Relaxed point defects in Sm2GeSb (Cmcm)

Each is one defect in a periodic cell, named by the atoms that it adds and removes. Nearby atoms may have rearranged, and its site needn't be the most stable one. Unless it was free, the lattice is the bulk crystal's, which may come from another functional.

One Sm vacancy (Ge12Sb12Sm23), relaxed in r2SCAN:
47
Lattice="8.9184 0 -4.2329 8.9184 0 8.4659 -11.148 -11.8477 -21.1647" pbc="T T T"
Ge -4.456 -11.014 -22.193
Ge 0.002 -11.026 -22.189
Sm -6.632 -10.429 -20.092
Sm -2.228 -10.412 -20.084
Ge 4.458 -11.015 -18.028
Ge -4.453 -10.772 -17.984
Ge -0.001 -10.773 -18.004
Sm -6.694 -10.402 -15.877
Sm -2.226 -10.411 -15.894
Sm 2.151 -10.422 -15.882
Sb 2.237 -7.401 -15.864
Ge -0.005 -11.032 -13.782
Sm 4.486 -7.62 -13.769
Sm -0.021 -7.549 -13.75
Sm -4.443 -7.591 -13.747
Sb 2.226 -7.407 -11.651
Sb -2.226 -7.675 -11.643
Sb 6.695 -7.384 -11.648
Sm -0.016 -7.55 -9.535
Sm 4.461 -7.595 -9.524
Sm 8.92 -7.578 -9.523
Sb 4.462 -4.451 -9.531
Sb -0.003 -4.406 -9.541
Sb 2.229 -7.372 -7.41
Sb 6.687 -7.38 -7.401
Sm -2.217 -4.236 -7.411
Sm 2.225 -4.224 -7.421
Sm 6.691 -4.227 -7.405
Sb 4.455 -4.463 -5.29
Sb 0.004 -4.422 -5.29
Sb 8.915 -4.407 -5.279
Sm 4.407 -1.432 -5.279
Sm 8.907 -1.325 -5.218
Sm 6.682 -4.453 -3.177
Sm 11.148 -4.276 -3.176
Sm 2.222 -4.238 -3.164
Ge 6.653 -0.808 -3.184
Ge 2.219 -1.022 -3.109
Sb 4.461 -4.494 -1.056
Sm 4.467 -1.47 -1.067
Sm 13.439 -1.431 -1.064
Sm 8.918 -1.323 -1.132
Ge 6.694 -1.008 0.993
Ge 11.167 -0.994 0.999
Ge 2.264 -0.838 1.064
Sm 8.92 -1.396 3.176
Ge 6.665 -0.994 5.36

One Ge vacancy (Ge11Sb12Sm24), relaxed in r2SCAN:
47
Lattice="8.9184 0 -4.2329 8.9184 0 8.4659 -11.148 -11.8477 -21.1647" pbc="T T T"
Ge -4.471 -11.028 -22.163
Ge -0.031 -10.863 -22.22
Sm -2.247 -10.401 -20.082
Ge 4.47 -11.036 -18.048
Ge -4.459 -10.858 -17.99
Ge 0.031 -10.881 -17.985
Sm 2.324 -10.475 -15.876
Sm -6.673 -10.4 -15.899
Sm -2.231 -10.405 -15.893
Sb 2.244 -7.446 -15.868
Ge -0.002 -10.894 -13.768
Sm -4.465 -7.631 -13.784
Sm 0.006 -7.65 -13.766
Sm 4.456 -7.637 -13.727
Sm -2.331 -10.54 -11.639
Sm 2.223 -10.411 -11.617
Sb -2.241 -7.551 -11.646
Sb 2.22 -7.389 -11.637
Sb 6.693 -7.385 -11.629
Sm -0.01 -7.63 -9.517
Sm 4.456 -7.577 -9.524
Sm 8.932 -7.591 -9.518
Sb -0.02 -4.462 -9.531
Sb 4.448 -4.447 -9.53
Sb 2.223 -7.376 -7.415
Sb 6.694 -7.389 -7.414
Sm -2.228 -4.263 -7.395
Sm 2.23 -4.256 -7.409
Sm 6.687 -4.266 -7.425
Sm 8.991 -1.454 -5.454
Sb 0.013 -4.454 -5.286
Sb 4.477 -4.465 -5.288
Sb 8.902 -4.48 -5.292
Sm 6.688 -4.552 -3.177
Sm 2.248 -4.296 -3.174
Sm 11.128 -4.258 -3.179
Ge 2.322 -0.96 -3.191
Sb 4.476 -4.469 -1.06
Sm 13.35 -1.423 -1.065
Sm 4.393 -1.44 -0.92
Sm 8.963 -1.437 -0.921
Ge 2.145 -1.005 1.063
Ge 11.15 -0.953 1.07
Ge 6.676 -0.942 1.089
Sm 13.348 -1.433 3.048
Sm 8.941 -1.425 3.18
Ge 6.699 -0.944 5.256

One Sb vacancy (Ge12Sb11Sm24), relaxed in r2SCAN:
47
Lattice="8.9184 0 -4.2329 8.9184 0 8.4659 -11.148 -11.8477 -21.1647" pbc="T T T"
Ge -0.005 -10.832 -22.249
Sm -2.223 -10.412 -20.117
Ge -4.455 -10.896 -17.993
Ge 0.005 -10.879 -17.987
Ge 4.462 -10.835 -17.987
Sm -6.695 -10.412 -15.876
Sm -2.23 -10.411 -15.861
Sm 2.232 -10.406 -15.875
Sb 2.191 -7.385 -15.843
Ge 4.469 -10.841 -13.767
Sm 4.477 -7.611 -13.801
Ge -0.007 -10.852 -13.738
Sm -4.491 -7.619 -13.729
Sm -0.017 -7.61 -13.712
Sb 2.268 -7.375 -11.671
Sb 6.698 -7.392 -11.692
Sm 2.236 -10.393 -11.638
Sm -2.241 -10.313 -11.643
Sm 0.026 -7.61 -9.558
Sm 4.48 -7.575 -9.524
Sm 8.899 -7.59 -9.522
Sb -0.008 -4.465 -9.55
Sb 4.463 -4.447 -9.527
Sb 2.228 -7.388 -7.411
Sb 6.682 -7.392 -7.355
Sm -2.223 -4.264 -7.419
Sm 6.684 -4.263 -7.395
Sm 2.23 -4.248 -7.408
Sb -0.002 -4.458 -5.287
Sb 4.467 -4.482 -5.263
Sb 8.898 -4.466 -5.266
Sm 4.464 -1.426 -5.299
Sm 8.918 -1.408 -5.291
Sm 2.223 -4.254 -3.163
Sm 11.155 -4.245 -3.184
Sm 6.689 -4.035 -3.174
Ge 2.234 -0.961 -3.168
Ge 6.695 -0.944 -3.172
Sb 4.48 -4.469 -1.079
Sm 8.925 -1.405 -1.06
Sm 13.367 -1.421 -1.062
Sm 4.461 -1.412 -1.045
Ge 11.15 -0.973 1.062
Ge 2.218 -0.919 1.054
Ge 6.692 -0.948 1.071
Sm 8.927 -1.433 3.178
Ge 6.686 -0.958 5.281
